Relaxed point defects in NiGe2 (Cmce)

Each is one defect in a periodic cell, named by the atoms that it adds and removes. Nearby atoms may have rearranged, and its site needn't be the most stable one. Unless it was free, the lattice is the bulk crystal's, which may come from another functional.

P in place of one Ni atom (Ge48Ni23P), relaxed in r2SCAN:
72
Lattice="10.806 0 0 -5.403 8.6094 5.7306 0 17.2188 22.9225" pbc="T T T"
Ni 10.358 0.003 0.001
Ge 5.361 0.884 0.902
Ge 8.147 1.372 1.421
Ge 2.801 1.531 1.56
Ni 1.223 2.854 2.857
Ni 9.513 2.923 2.929
Ge 0.013 4.858 3.768
Ge 2.677 4.33 4.283
Ge 8.075 4.323 4.324
Ge 5.364 4.833 4.824
Ni -1.243 5.718 5.732
Ni 1.256 5.788 5.713
Ge 5.323 6.501 6.705
Ge 2.72 7.161 7.155
Ge 8.196 7.012 7.301
Ge 0.029 6.62 7.704
Ge 5.302 9.582 7.841
Ni -1.243 8.62 8.638
Ni 1.251 8.608 8.572
Ge 5.364 7.717 9.511
Ge 0.007 10.598 9.501
Ge 2.677 10.076 10.038
Ge -2.718 10.078 10.067
Ge 5.383 10.596 10.587
Ni 4.124 8.611 11.463
Ni 6.626 8.612 11.462
Ni -1.279 11.461 11.465
Ni 1.217 11.475 11.471
Ge -0.006 9.495 12.354
Ge 5.391 12.383 12.361
Ge 2.673 10.011 12.883
Ge 8.088 10.007 12.872
Ge -2.738 12.885 12.886
Ge 2.668 12.855 12.888
Ge -0.04 12.359 13.425
Ni 4.102 11.497 14.288
Ni 6.614 11.482 14.32
Ni 1.211 14.35 14.336
Ni -1.301 14.334 14.367
Ge 5.363 13.473 15.231
Ge 2.666 12.947 15.77
Ge 8.072 12.978 15.768
Ge -2.73 15.821 15.773
Ge 2.686 15.825 15.784
Ge -0.011 13.449 16.295
Ge 5.397 16.337 16.301
Ni 4.125 14.371 17.192
Ni 6.621 14.357 17.184
Ge -0.019 15.236 18.069
Ge 2.685 15.754 18.589
Ge 8.08 15.756 18.618
Ge -0.038 18.115 19.144
Ge 5.411 15.234 19.155
Ni 4.16 17.211 20.017
Ni 6.653 17.224 20.084
Ge -0.101 16.249 20.814
Ge 5.434 19.212 20.952
Ge 2.795 18.821 21.353
Ge -2.681 18.67 21.501
Ge -0.078 19.332 21.951
P 1.721 17.222 22.923
Ni 6.661 20.043 22.944
Ni 4.162 20.114 22.924
Ge -0.039 20.999 23.833
Ge 2.672 21.509 24.332
Ge -2.725 21.502 24.374
Ge 5.415 20.974 24.888
Ni 4.109 22.909 25.727
Ni -4.18 22.977 25.799
Ge -2.603 24.301 27.096
Ge 2.743 24.46 27.235
Ge -0.042 24.948 27.754

P in place of one Ge atom (Ge47Ni24P), relaxed in r2SCAN:
72
Lattice="10.806 0 0 -5.403 8.6094 5.7306 0 17.2188 22.9225" pbc="T T T"
Ge 5.403 0.892 0.889
Ge 2.734 1.403 1.432
Ge 8.072 1.403 1.432
Ni 1.224 2.771 2.821
Ni 9.582 2.771 2.821
Ge 0 4.817 3.758
Ge 2.69 4.326 4.279
Ge 8.116 4.326 4.279
Ge 5.403 4.847 4.827
Ni -1.251 5.731 5.725
Ni 1.251 5.731 5.725
Ni -4.179 8.636 5.828
Ni 4.179 8.636 5.828
Ge 5.403 6.607 6.633
Ge 2.695 7.137 7.171
Ge 8.111 7.137 7.171
Ge 0 6.626 7.694
P 5.403 9.482 7.693
Ni -1.246 8.607 8.601
Ni 1.246 8.607 8.601
Ge 5.403 7.772 9.448
Ge 0 10.592 9.488
Ge -2.699 10.073 10.029
Ge 2.699 10.073 10.029
Ge 5.403 10.589 10.574
Ni 4.158 8.612 11.444
Ni 6.648 8.612 11.444
Ni -1.25 11.483 11.449
Ni 1.25 11.483 11.449
Ge 0 9.504 12.364
Ge 5.403 12.371 12.362
Ge 2.704 10.007 12.889
Ge 8.102 10.007 12.889
Ge -2.693 12.882 12.893
Ge 2.693 12.882 12.893
Ge 0 12.377 13.422
Ni 4.152 11.481 14.319
Ni 6.654 11.481 14.319
Ni -1.245 14.375 14.329
Ni 1.245 14.375 14.329
Ge 5.403 13.458 15.226
Ge 2.696 12.956 15.75
Ge 8.11 12.956 15.75
Ge -2.704 15.818 15.766
Ge 2.704 15.818 15.766
Ge 0 13.476 16.292
Ge 5.403 16.331 16.301
Ni 4.154 14.352 17.192
Ni 6.652 14.352 17.192
Ge 0 15.244 18.096
Ge 2.7 15.756 18.626
Ge 8.106 15.756 18.626
Ge 5.403 15.229 19.165
Ge 0 18.104 19.164
Ni 4.151 17.221 20.066
Ni 6.655 17.221 20.066
Ge 0 16.337 20.983
Ge 5.403 19.211 20.95
Ge -2.695 18.689 21.504
Ge 2.695 18.689 21.504
Ge 0 19.214 22.007
Ni 4.161 20.106 22.907
Ni 6.645 20.106 22.907
Ge 0 20.984 23.8
Ge -2.691 21.478 24.356
Ge 2.691 21.478 24.356
Ge 5.403 20.983 24.879
Ni -4.151 22.963 25.793
Ni 4.151 22.963 25.793
Ge -2.717 24.444 27.243
Ge 2.717 24.444 27.243
Ge 0 24.934 27.753
